Relaxed structures from a DFT study of CHC adsorbed on Si-terminated NbSi2(10-12)

They can include metastable forms and reference structures, such as a clean host or a free molecule. Learned potentials proposed many of the starting structures, and made any amorphous part.

A slab (C2HNb27Si60), relaxed in rev-vdW-DF2 with the first 45 atoms held:
90
Lattice="14.3393 0 0 -4.658 10.7008 0 0 0 22.5" pbc="T T F"
Si 10.837 1.617 6
Si 6.56 2.243 6.037
Si -0.275 5.184 6
Si 9.787 5.81 6.037
Si 2.952 8.751 6
Si -1.325 9.377 6.037
Si 13.782 0.504 6.487
Si 2.67 4.071 6.487
Si 5.897 7.638 6.487
Nb 8.364 0.541 6.881
Si 4.105 1.081 6.863
Nb 11.592 4.108 6.881
Si 7.332 4.648 6.863
Nb 0.479 7.674 6.881
Si 10.559 8.215 6.863
Nb 0.284 2.986 7.313
Nb 3.511 6.553 7.313
Nb 6.738 10.12 7.313
Nb 1.702 0.082 7.744
Nb 4.929 3.648 7.744
Nb 8.156 7.215 7.744
Si 9.119 3.031 7.763
Si -1.993 6.598 7.763
Si 1.234 10.165 7.763
Si 12.238 1.901 8.138
Si 1.126 5.468 8.138
Si 4.353 9.035 8.138
Si 6.803 2.023 8.588
Si 2.526 2.649 8.626
Si 10.03 5.59 8.588
Si 5.753 6.216 8.626
Si -1.082 9.157 8.588
Si 8.981 9.783 8.626
Si 9.748 0.911 9.076
Si -1.364 4.478 9.076
Si 1.863 8.045 9.076
Nb 4.331 0.947 9.47
Si 0.071 1.487 9.451
Nb 7.558 4.514 9.47
Si 3.298 5.054 9.451
Nb 10.785 8.081 9.47
Si 6.525 8.621 9.451
Nb 10.589 3.393 9.901
Nb -0.523 6.96 9.901
Nb 2.704 10.526 9.901
Nb 12.002 0.492 10.31
Si 5.086 3.445 10.326
Nb 0.894 4.064 10.318
Si 8.309 6.991 10.322
Nb 4.123 7.626 10.314
Si -2.8 10.556 10.317
Si 8.227 2.302 10.706
Si 11.447 5.869 10.709
Si 0.334 9.435 10.704
Si 12.828 3.063 11.173
Si 1.712 6.621 11.214
Si 4.951 10.198 11.173
Si 2.725 2.442 11.306
Si 5.953 5.991 11.259
Si 9.162 9.552 11.258
Si 5.73 1.296 11.672
Si 8.938 4.901 11.712
Si -2.183 8.455 11.723
Nb 0.3 1.365 12.028
Nb 3.53 4.95 12.019
Nb 6.747 8.504 12.054
Si 10.451 1.9 12.207
Si -0.656 5.491 12.227
Si 2.561 9.088 12.178
Nb 3.339 0.189 12.399
Nb 6.606 3.756 12.395
Nb 9.806 7.333 12.411
Nb 0.096 8.038 12.848
Si 12.254 0.231 12.945
Nb 7.953 0.908 12.867
Nb 11.195 4.45 12.859
Si 0.961 3.761 12.959
Si 4.294 7.44 12.963
Si 7.412 6.19 13.218
Si -3.688 9.768 13.201
Si 4.238 2.633 13.289
Si 12.814 2.589 13.578
Si 8.923 3.308 13.602
Si -2.188 6.868 13.614
Si 4.949 9.797 13.579
Si 1.011 10.449 13.617
Si 1.982 6.482 13.746
C 2.288 4.627 13.957
C 3.522 4.027 14.306
H 4.189 4.519 15.026

A slab (C2HNb27Si60), relaxed in rev-vdW-DF2 with the first 45 atoms held:
90
Lattice="14.3393 0 0 -4.658 10.7008 0 0 0 22.5" pbc="T T F"
Si 10.837 1.617 6
Si 6.56 2.243 6.037
Si -0.275 5.184 6
Si 9.787 5.81 6.037
Si 2.952 8.751 6
Si -1.325 9.377 6.037
Si 13.782 0.504 6.487
Si 2.67 4.071 6.487
Si 5.897 7.638 6.487
Nb 8.364 0.541 6.881
Si 4.105 1.081 6.863
Nb 11.592 4.108 6.881
Si 7.332 4.648 6.863
Nb 0.479 7.674 6.881
Si 10.559 8.215 6.863
Nb 0.284 2.986 7.313
Nb 3.511 6.553 7.313
Nb 6.738 10.12 7.313
Nb 1.702 0.082 7.744
Nb 4.929 3.648 7.744
Nb 8.156 7.215 7.744
Si 9.119 3.031 7.763
Si -1.993 6.598 7.763
Si 1.234 10.165 7.763
Si 12.238 1.901 8.138
Si 1.126 5.468 8.138
Si 4.353 9.035 8.138
Si 6.803 2.023 8.588
Si 2.526 2.649 8.626
Si 10.03 5.59 8.588
Si 5.753 6.216 8.626
Si -1.082 9.157 8.588
Si 8.981 9.783 8.626
Si 9.748 0.911 9.076
Si -1.364 4.478 9.076
Si 1.863 8.045 9.076
Nb 4.331 0.947 9.47
Si 0.071 1.487 9.451
Nb 7.558 4.514 9.47
Si 3.298 5.054 9.451
Nb 10.785 8.081 9.47
Si 6.525 8.621 9.451
Nb 10.589 3.393 9.901
Nb -0.523 6.96 9.901
Nb 2.704 10.526 9.901
Nb 12.007 0.491 10.305
Si 5.078 3.429 10.339
Nb 0.889 4.055 10.319
Si 8.332 6.992 10.318
Nb 4.121 7.612 10.342
Si -2.801 10.557 10.317
Si 8.245 2.275 10.697
Si 11.447 5.87 10.71
Si 0.334 9.44 10.714
Si 2.745 2.42 11.215
Si 12.841 3.068 11.178
Si 6.023 6.05 11.153
Si 1.717 6.668 11.211
Si 9.196 9.562 11.235
Si 4.939 10.186 11.178
Si 5.695 1.354 11.73
Si 8.933 4.862 11.703
Si -2.17 8.458 11.706
Nb 0.297 1.374 12.046
Nb 3.522 4.948 12.046
Nb 6.789 8.537 12.028
Si 10.459 1.915 12.21
Si -0.669 5.457 12.17
Si 2.553 9.023 12.253
Nb 3.353 0.193 12.397
Nb 9.831 7.332 12.404
Nb 6.482 3.858 12.499
Si 12.266 0.274 12.933
Nb 7.965 0.904 12.877
Nb 11.175 4.445 12.866
Nb 0.074 8.008 12.867
Si 1.226 3.686 12.981
Si 4.503 7.626 12.983
Si 7.518 6.277 13.159
Si -3.688 9.763 13.201
Si 4.054 2.59 13.301
Si 12.819 2.639 13.58
Si 8.895 3.296 13.621
C 5.207 5.013 13.624
Si 1.471 5.978 13.575
Si -2.189 6.839 13.597
Si 5.211 10.047 13.603
Si 1.043 10.421 13.614
C 4.333 6.01 14.01
H 3.875 6.07 15.005

A slab (C2HNb27Si60), relaxed in rev-vdW-DF2 with the first 45 atoms held:
90
Lattice="14.3393 0 0 -4.658 10.7008 0 0 0 22.5" pbc="T T F"
Si 10.837 1.617 6
Si 6.56 2.243 6.037
Si -0.275 5.184 6
Si 9.787 5.81 6.037
Si 2.952 8.751 6
Si -1.325 9.377 6.037
Si 13.782 0.504 6.487
Si 2.67 4.071 6.487
Si 5.897 7.638 6.487
Nb 8.364 0.541 6.881
Si 4.105 1.081 6.863
Nb 11.592 4.108 6.881
Si 7.332 4.648 6.863
Nb 0.479 7.674 6.881
Si 10.559 8.215 6.863
Nb 0.284 2.986 7.313
Nb 3.511 6.553 7.313
Nb 6.738 10.12 7.313
Nb 1.702 0.082 7.744
Nb 4.929 3.648 7.744
Nb 8.156 7.215 7.744
Si 9.119 3.031 7.763
Si -1.993 6.598 7.763
Si 1.234 10.165 7.763
Si 12.238 1.901 8.138
Si 1.126 5.468 8.138
Si 4.353 9.035 8.138
Si 6.803 2.023 8.588
Si 2.526 2.649 8.626
Si 10.03 5.59 8.588
Si 5.753 6.216 8.626
Si -1.082 9.157 8.588
Si 8.981 9.783 8.626
Si 9.748 0.911 9.076
Si -1.364 4.478 9.076
Si 1.863 8.045 9.076
Nb 4.331 0.947 9.47
Si 0.071 1.487 9.451
Nb 7.558 4.514 9.47
Si 3.298 5.054 9.451
Nb 10.785 8.081 9.47
Si 6.525 8.621 9.451
Nb 10.589 3.393 9.901
Nb -0.523 6.96 9.901
Nb 2.704 10.526 9.901
Nb 12.007 0.481 10.3
Si 5.087 3.434 10.335
Nb 0.897 4.058 10.309
Si 8.298 6.989 10.307
Nb 4.124 7.617 10.303
Si -2.787 10.564 10.335
Si 8.212 2.301 10.709
Si 11.479 5.846 10.672
Si 0.323 9.442 10.72
Si 12.836 3.054 11.171
Si 1.725 6.636 11.183
Si 9.231 9.577 11.183
Si 4.955 10.175 11.163
Si 2.73 2.424 11.258
Si 5.987 6.036 11.331
Si 5.69 1.335 11.718
Si 8.926 4.874 11.686
Si -2.211 8.473 11.775
Nb 0.29 1.377 12.045
Nb 3.542 4.953 12.047
Nb 6.822 8.517 12.082
Si 10.453 1.899 12.201
Si -0.635 5.457 12.192
Si 2.576 9.034 12.203
Nb 9.829 7.292 12.341
Nb 3.339 0.199 12.449
Nb 6.582 3.773 12.451
Nb 11.195 4.453 12.84
Si 12.243 0.298 12.917
Nb 7.969 0.884 12.853
Si 1.157 3.781 12.949
Si 4.379 7.387 12.938
Nb 0.072 8.021 12.871
Si 4.167 2.627 13.237
Si -3.963 9.779 13.344
Si 7.504 6.161 13.399
Si 12.85 2.663 13.584
Si 8.939 3.279 13.607
Si 1.677 6.15 13.575
Si -2.167 6.788 13.59
Si 4.994 9.79 13.578
Si 1.039 10.425 13.593
C 8.197 7.881 13.732
C 9.355 8.473 14.314
H 9.766 8.101 15.262

A slab (C2HNb27Si60), relaxed in rev-vdW-DF2 with the first 45 atoms held:
90
Lattice="14.3393 0 0 -4.658 10.7008 0 0 0 22.5" pbc="T T F"
Si 10.837 1.617 6
Si 6.56 2.243 6.037
Si -0.275 5.184 6
Si 9.787 5.81 6.037
Si 2.952 8.751 6
Si -1.325 9.377 6.037
Si 13.782 0.504 6.487
Si 2.67 4.071 6.487
Si 5.897 7.638 6.487
Nb 8.364 0.541 6.881
Si 4.105 1.081 6.863
Nb 11.592 4.108 6.881
Si 7.332 4.648 6.863
Nb 0.479 7.674 6.881
Si 10.559 8.215 6.863
Nb 0.284 2.986 7.313
Nb 3.511 6.553 7.313
Nb 6.738 10.12 7.313
Nb 1.702 0.082 7.744
Nb 4.929 3.648 7.744
Nb 8.156 7.215 7.744
Si 9.119 3.031 7.763
Si -1.993 6.598 7.763
Si 1.234 10.165 7.763
Si 12.238 1.901 8.138
Si 1.126 5.468 8.138
Si 4.353 9.035 8.138
Si 6.803 2.023 8.588
Si 2.526 2.649 8.626
Si 10.03 5.59 8.588
Si 5.753 6.216 8.626
Si -1.082 9.157 8.588
Si 8.981 9.783 8.626
Si 9.748 0.911 9.076
Si -1.364 4.478 9.076
Si 1.863 8.045 9.076
Nb 4.331 0.947 9.47
Si 0.071 1.487 9.451
Nb 7.558 4.514 9.47
Si 3.298 5.054 9.451
Nb 10.785 8.081 9.47
Si 6.525 8.621 9.451
Nb 10.589 3.393 9.901
Nb -0.523 6.96 9.901
Nb 2.704 10.526 9.901
Nb 12.001 0.492 10.305
Si 5.104 3.436 10.346
Nb 0.897 4.059 10.342
Si 8.323 6.994 10.324
Nb 4.119 7.621 10.305
Si -2.816 10.551 10.312
Si 8.234 2.287 10.701
Si 11.457 5.866 10.713
Si 0.347 9.434 10.705
Si 2.766 2.416 11.152
Si 12.841 3.06 11.174
Si 5.997 6.024 11.158
Si 1.727 6.624 11.184
Si 4.936 10.198 11.177
Si 9.168 9.562 11.255
Si 5.692 1.331 11.716
Si 8.957 4.871 11.701
Si -2.183 8.437 11.705
Nb 0.304 1.367 12.048
Nb 6.742 8.517 12.049
Nb 3.591 4.951 12.099
Si 10.461 1.899 12.218
Si -0.658 5.485 12.203
Si 2.548 9.062 12.226
Nb 3.338 0.166 12.381
Nb 9.821 7.335 12.412
Nb 6.56 3.838 12.464
Si 12.264 0.252 12.938
Nb 7.95 0.909 12.876
Nb 11.195 4.453 12.874
Si 4.322 7.437 12.913
Nb 0.082 8.023 12.855
Si 1.231 3.779 12.998
Si 7.468 6.235 13.118
Si -3.699 9.742 13.206
Si 3.356 2.458 13.514
Si 12.878 2.658 13.572
Si 8.934 3.29 13.613
Si 1.685 6.189 13.599
Si -2.191 6.856 13.611
Si 4.98 9.824 13.587
Si 1.01 10.447 13.614
C 4.682 3.674 13.725
C 5.209 4.876 13.989
H 5.196 5.514 14.873
